Relaxed structures from a DFT study of CH3C(CH2)(CH3)N adsorbed on N-terminated ε-TaN(10-11)

They can include metastable forms and reference structures, such as a clean host or a free molecule. Learned potentials proposed many of the starting structures, and made any amorphous part.

A slab (C4H8N49Ta48), relaxed in rev-vdW-DF2 with the first 56 atoms held:
109
Lattice="10.7408 0 0 0 10.4199 0 0 0 25" pbc="T T F"
N 3.712 1.023 6
N 9.083 3.628 6
N 3.712 6.233 6
N 9.083 8.838 6
Ta 5.541 0 6.553
Ta 0.17 2.605 6.553
Ta 5.541 5.21 6.553
Ta 0.17 7.815 6.553
Ta 2.224 0 6.961
N 7.594 0.559 6.961
Ta 7.594 2.605 6.961
N 2.224 3.164 6.961
Ta 2.224 5.21 6.961
N 7.594 5.769 6.961
Ta 7.594 7.815 6.961
N 2.224 8.374 6.961
Ta 9.648 0 7.369
Ta 4.277 2.605 7.369
Ta 9.648 5.21 7.369
Ta 4.277 7.815 7.369
N 0.735 1.023 7.922
N 6.106 3.628 7.922
N 0.735 6.233 7.922
N 6.106 8.838 7.922
N 5.292 1.023 8.447
N 10.662 3.628 8.447
N 5.292 6.233 8.447
N 10.662 8.838 8.447
Ta 7.12 0 9
Ta 1.75 2.605 9
Ta 7.12 5.21 9
Ta 1.75 7.815 9
Ta 3.803 0 9.408
N 9.174 0.559 9.408
Ta 9.174 2.605 9.408
N 3.803 3.164 9.408
Ta 3.803 5.21 9.408
N 9.174 5.769 9.408
Ta 9.174 7.815 9.408
N 3.803 8.374 9.408
Ta 0.486 0 9.816
Ta 5.857 2.605 9.816
Ta 0.486 5.21 9.816
Ta 5.857 7.815 9.816
N 2.315 1.023 10.369
N 7.685 3.628 10.369
N 2.315 6.233 10.369
N 7.685 8.838 10.369
N 6.872 1.023 10.894
N 1.501 3.628 10.894
N 6.872 6.233 10.894
N 1.501 8.838 10.894
Ta 8.7 0 11.447
Ta 3.33 2.605 11.447
Ta 8.7 5.21 11.447
Ta 3.33 7.815 11.447
Ta 5.391 5.194 11.85
Ta 0.011 7.812 11.847
N 0.009 0.555 11.857
Ta 0.019 2.597 11.85
N 5.375 3.152 11.866
N 0.025 5.772 11.863
N 5.382 8.364 11.862
Ta 5.386 10.412 11.862
Ta 2.065 0.018 12.25
Ta 7.43 2.6 12.267
Ta 2.094 5.208 12.279
Ta 7.433 7.811 12.269
N 3.891 1.025 12.812
N 9.273 3.628 12.798
N 3.915 6.234 12.828
N 9.273 8.838 12.8
N 3.043 8.851 13.242
N 8.417 1.005 13.328
N 8.422 6.207 13.337
N 3.05 3.604 13.384
Ta 10.345 0.009 13.938
Ta 4.958 2.57 13.946
Ta 10.362 5.251 13.932
Ta 4.955 7.797 13.922
Ta 6.874 5.163 14.231
Ta 6.87 0 14.264
N 1.627 0.578 14.314
Ta 1.485 2.592 14.258
N 6.991 3.144 14.329
N 1.63 5.859 14.273
Ta 1.576 7.854 14.343
N 6.973 8.405 14.318
Ta 9.102 2.633 14.592
Ta 9.11 7.845 14.599
Ta 3.643 10.339 14.654
Ta 3.705 5.248 14.763
N 0.011 3.588 15.15
N 5.431 6.154 15.1
N 5.333 0.884 15.169
N 0.007 8.793 15.163
N 3.41 8.377 15.555
C 3.206 6.147 16.767
C 3.469 7.691 16.911
H 2.156 5.929 17.032
H 5.646 7.503 16.994
H 1.38 8.199 17.359
H 3.832 5.612 17.508
C 4.832 7.981 17.553
H 5.011 9.069 17.584
C 2.384 8.335 17.79
H 2.564 9.418 17.897
H 4.849 7.6 18.586
H 2.391 7.881 18.792

A slab (C4H8N49Ta48), relaxed in rev-vdW-DF2 with the first 56 atoms held:
109
Lattice="10.7408 0 0 0 10.4199 0 0 0 25" pbc="T T F"
N 3.712 1.023 6
N 9.083 3.628 6
N 3.712 6.233 6
N 9.083 8.838 6
Ta 5.541 0 6.553
Ta 0.17 2.605 6.553
Ta 5.541 5.21 6.553
Ta 0.17 7.815 6.553
Ta 2.224 0 6.961
N 7.594 0.559 6.961
Ta 7.594 2.605 6.961
N 2.224 3.164 6.961
Ta 2.224 5.21 6.961
N 7.594 5.769 6.961
Ta 7.594 7.815 6.961
N 2.224 8.374 6.961
Ta 9.648 0 7.369
Ta 4.277 2.605 7.369
Ta 9.648 5.21 7.369
Ta 4.277 7.815 7.369
N 0.735 1.023 7.922
N 6.106 3.628 7.922
N 0.735 6.233 7.922
N 6.106 8.838 7.922
N 5.292 1.023 8.447
N 10.662 3.628 8.447
N 5.292 6.233 8.447
N 10.662 8.838 8.447
Ta 7.12 0 9
Ta 1.75 2.605 9
Ta 7.12 5.21 9
Ta 1.75 7.815 9
Ta 3.803 0 9.408
N 9.174 0.559 9.408
Ta 9.174 2.605 9.408
N 3.803 3.164 9.408
Ta 3.803 5.21 9.408
N 9.174 5.769 9.408
Ta 9.174 7.815 9.408
N 3.803 8.374 9.408
Ta 0.486 0 9.816
Ta 5.857 2.605 9.816
Ta 0.486 5.21 9.816
Ta 5.857 7.815 9.816
N 2.315 1.023 10.369
N 7.685 3.628 10.369
N 2.315 6.233 10.369
N 7.685 8.838 10.369
N 6.872 1.023 10.894
N 1.501 3.628 10.894
N 6.872 6.233 10.894
N 1.501 8.838 10.894
Ta 8.7 0 11.447
Ta 3.33 2.605 11.447
Ta 8.7 5.21 11.447
Ta 3.33 7.815 11.447
Ta 0.016 7.81 11.845
N 0.014 0.559 11.862
Ta 0.015 2.599 11.855
N 5.379 3.153 11.873
Ta 5.382 5.201 11.855
N 0.014 5.767 11.856
N 5.382 8.361 11.86
Ta 5.393 10.406 11.859
Ta 2.072 0.002 12.275
Ta 7.427 2.599 12.275
Ta 2.082 5.227 12.255
Ta 7.437 7.809 12.261
N 3.915 1.021 12.822
N 9.275 3.627 12.804
N 3.887 6.245 12.799
N 9.272 8.838 12.795
N 8.419 0.996 13.342
N 3.046 3.635 13.265
N 8.415 6.211 13.33
N 3.046 8.808 13.323
Ta 10.355 0.041 13.936
Ta 10.355 5.224 13.937
Ta 4.977 7.787 13.921
Ta 4.939 2.575 13.963
N 6.966 3.176 14.327
Ta 6.853 5.202 14.254
N 1.614 5.829 14.281
Ta 1.472 7.831 14.258
N 7.002 8.379 14.314
Ta 6.874 10.389 14.26
N 1.669 0.598 14.355
Ta 1.587 2.622 14.373
Ta 9.119 2.635 14.602
Ta 9.096 7.843 14.589
Ta 3.743 10.357 14.611
Ta 3.59 5.148 14.764
N 5.349 6.12 15.125
N 5.372 0.903 15.165
N 0.022 3.587 15.164
N 10.732 8.803 15.158
N 3.434 3.139 15.529
C 3.107 4.946 16.938
C 3.482 3.445 17.006
H 5.62 3.868 17.052
H 2.033 5.089 17.134
H 1.457 2.722 17.369
H 5.204 2.183 17.469
C 4.886 3.231 17.571
H 3.696 5.588 17.61
H 2.74 1.502 17.662
C 2.478 2.572 17.756
H 4.901 3.508 18.636
H 2.47 2.829 18.826

A slab (C4H8N49Ta48), relaxed in rev-vdW-DF2 with the first 56 atoms held:
109
Lattice="10.7408 0 0 0 10.4199 0 0 0 25" pbc="T T F"
N 3.712 1.023 6
N 9.083 3.628 6
N 3.712 6.233 6
N 9.083 8.838 6
Ta 5.541 0 6.553
Ta 0.17 2.605 6.553
Ta 5.541 5.21 6.553
Ta 0.17 7.815 6.553
Ta 2.224 0 6.961
N 7.594 0.559 6.961
Ta 7.594 2.605 6.961
N 2.224 3.164 6.961
Ta 2.224 5.21 6.961
N 7.594 5.769 6.961
Ta 7.594 7.815 6.961
N 2.224 8.374 6.961
Ta 9.648 0 7.369
Ta 4.277 2.605 7.369
Ta 9.648 5.21 7.369
Ta 4.277 7.815 7.369
N 0.735 1.023 7.922
N 6.106 3.628 7.922
N 0.735 6.233 7.922
N 6.106 8.838 7.922
N 5.292 1.023 8.447
N 10.662 3.628 8.447
N 5.292 6.233 8.447
N 10.662 8.838 8.447
Ta 7.12 0 9
Ta 1.75 2.605 9
Ta 7.12 5.21 9
Ta 1.75 7.815 9
Ta 3.803 0 9.408
N 9.174 0.559 9.408
Ta 9.174 2.605 9.408
N 3.803 3.164 9.408
Ta 3.803 5.21 9.408
N 9.174 5.769 9.408
Ta 9.174 7.815 9.408
N 3.803 8.374 9.408
Ta 0.486 0 9.816
Ta 5.857 2.605 9.816
Ta 0.486 5.21 9.816
Ta 5.857 7.815 9.816
N 2.315 1.023 10.369
N 7.685 3.628 10.369
N 2.315 6.233 10.369
N 7.685 8.838 10.369
N 6.872 1.023 10.894
N 1.501 3.628 10.894
N 6.872 6.233 10.894
N 1.501 8.838 10.894
Ta 8.7 0 11.447
Ta 3.33 2.605 11.447
Ta 8.7 5.21 11.447
Ta 3.33 7.815 11.447
Ta 5.386 10.415 11.845
N 0.012 0.546 11.86
Ta 0.023 2.591 11.859
N 5.384 3.164 11.862
Ta 5.386 5.204 11.855
N 0.008 5.758 11.873
Ta 0.012 7.806 11.855
N 5.384 8.372 11.856
Ta 7.442 2.606 12.275
Ta 2.057 5.204 12.275
Ta 7.452 7.832 12.255
Ta 2.066 10.414 12.261
N 3.901 1.023 12.795
N 9.286 3.626 12.822
N 3.905 6.232 12.804
N 9.257 8.85 12.799
N 8.416 0.993 13.323
N 3.049 3.601 13.342
N 8.417 6.239 13.265
N 3.045 8.816 13.33
Ta 4.984 2.646 13.936
Ta 4.985 7.829 13.937
Ta 10.347 10.392 13.921
Ta 10.31 5.181 13.963
Ta 6.842 0.016 14.258
N 1.631 0.564 14.314
Ta 1.504 2.574 14.26
N 1.596 5.781 14.327
Ta 1.483 7.808 14.254
N 6.984 8.434 14.28
N 7.04 3.203 14.355
Ta 6.958 5.226 14.374
Ta 3.725 0.028 14.589
Ta 9.114 2.542 14.611
Ta 3.748 5.24 14.602
Ta 8.96 7.753 14.764
N 10.719 8.725 15.126
N 5.362 0.988 15.159
N 0.003 3.508 15.164
N 5.392 6.192 15.164
N 8.801 5.744 15.53
C 8.476 7.552 16.937
C 8.849 6.05 17.007
H 0.247 6.469 17.049
H 7.4 7.695 17.129
H 6.824 5.329 17.369
H 10.567 4.786 17.473
C 10.253 5.835 17.572
H 9.062 8.193 17.611
H 8.105 4.108 17.664
C 7.843 5.179 17.757
H 10.269 6.116 18.635
H 7.836 5.437 18.827

A slab (C4H8N49Ta48), relaxed in rev-vdW-DF2 with the first 56 atoms held:
109
Lattice="10.7408 0 0 0 10.4199 0 0 0 25" pbc="T T F"
N 3.712 1.023 6
N 9.083 3.628 6
N 3.712 6.233 6
N 9.083 8.838 6
Ta 5.541 0 6.553
Ta 0.17 2.605 6.553
Ta 5.541 5.21 6.553
Ta 0.17 7.815 6.553
Ta 2.224 0 6.961
N 7.594 0.559 6.961
Ta 7.594 2.605 6.961
N 2.224 3.164 6.961
Ta 2.224 5.21 6.961
N 7.594 5.769 6.961
Ta 7.594 7.815 6.961
N 2.224 8.374 6.961
Ta 9.648 0 7.369
Ta 4.277 2.605 7.369
Ta 9.648 5.21 7.369
Ta 4.277 7.815 7.369
N 0.735 1.023 7.922
N 6.106 3.628 7.922
N 0.735 6.233 7.922
N 6.106 8.838 7.922
N 5.292 1.023 8.447
N 10.662 3.628 8.447
N 5.292 6.233 8.447
N 10.662 8.838 8.447
Ta 7.12 0 9
Ta 1.75 2.605 9
Ta 7.12 5.21 9
Ta 1.75 7.815 9
Ta 3.803 0 9.408
N 9.174 0.559 9.408
Ta 9.174 2.605 9.408
N 3.803 3.164 9.408
Ta 3.803 5.21 9.408
N 9.174 5.769 9.408
Ta 9.174 7.815 9.408
N 3.803 8.374 9.408
Ta 0.486 0 9.816
Ta 5.857 2.605 9.816
Ta 0.486 5.21 9.816
Ta 5.857 7.815 9.816
N 2.315 1.023 10.369
N 7.685 3.628 10.369
N 2.315 6.233 10.369
N 7.685 8.838 10.369
N 6.872 1.023 10.894
N 1.501 3.628 10.894
N 6.872 6.233 10.894
N 1.501 8.838 10.894
Ta 8.7 0 11.447
Ta 3.33 2.605 11.447
Ta 8.7 5.21 11.447
Ta 3.33 7.815 11.447
Ta 0.017 2.599 11.845
Ta 5.392 10.401 11.846
N 0.013 0.56 11.857
N 5.377 3.158 11.854
Ta 5.383 5.206 11.857
N 0.016 5.77 11.852
Ta 0.017 7.806 11.851
N 5.381 8.36 11.857
Ta 2.074 10.409 12.249
Ta 7.435 2.605 12.283
Ta 2.076 5.221 12.265
Ta 7.432 7.807 12.264
N 3.914 1.009 12.792
N 9.293 3.623 12.806
N 3.889 6.25 12.783
N 9.261 8.834 12.793
N 8.401 0.994 13.344
N 3.039 3.575 13.326
N 8.421 6.206 13.338
N 3.063 8.821 13.359
Ta 10.334 0.022 13.921
Ta 4.975 2.579 13.907
Ta 10.384 5.199 13.94
Ta 4.972 7.78 13.928
N 1.605 0.523 14.242
N 7.007 3.202 14.338
Ta 6.862 5.209 14.266
N 1.617 5.832 14.287
Ta 1.482 7.833 14.255
N 6.987 8.375 14.322
Ta 6.848 10.398 14.264
Ta 3.633 0.08 14.649
Ta 1.708 2.546 14.576
Ta 9.152 2.638 14.606
Ta 9.082 7.845 14.592
Ta 3.643 5.135 14.695
N 5.382 0.973 15.14
N 0.051 3.566 15.193
N 5.353 6.134 15.152
N 10.723 8.787 15.159
N 3.228 3.727 15.936
C 2.523 1.556 16.54
H 3.223 0.691 16.753
H 1.58 1.22 17.002
C 3.101 2.867 17.116
H 5.192 2.252 17.159
H 1.115 3.657 17.587
C 4.452 2.721 17.822
C 2.091 3.522 18.077
H 4.823 3.712 18.127
H 2.462 4.509 18.39
H 4.339 2.095 18.721
H 1.963 2.892 18.969
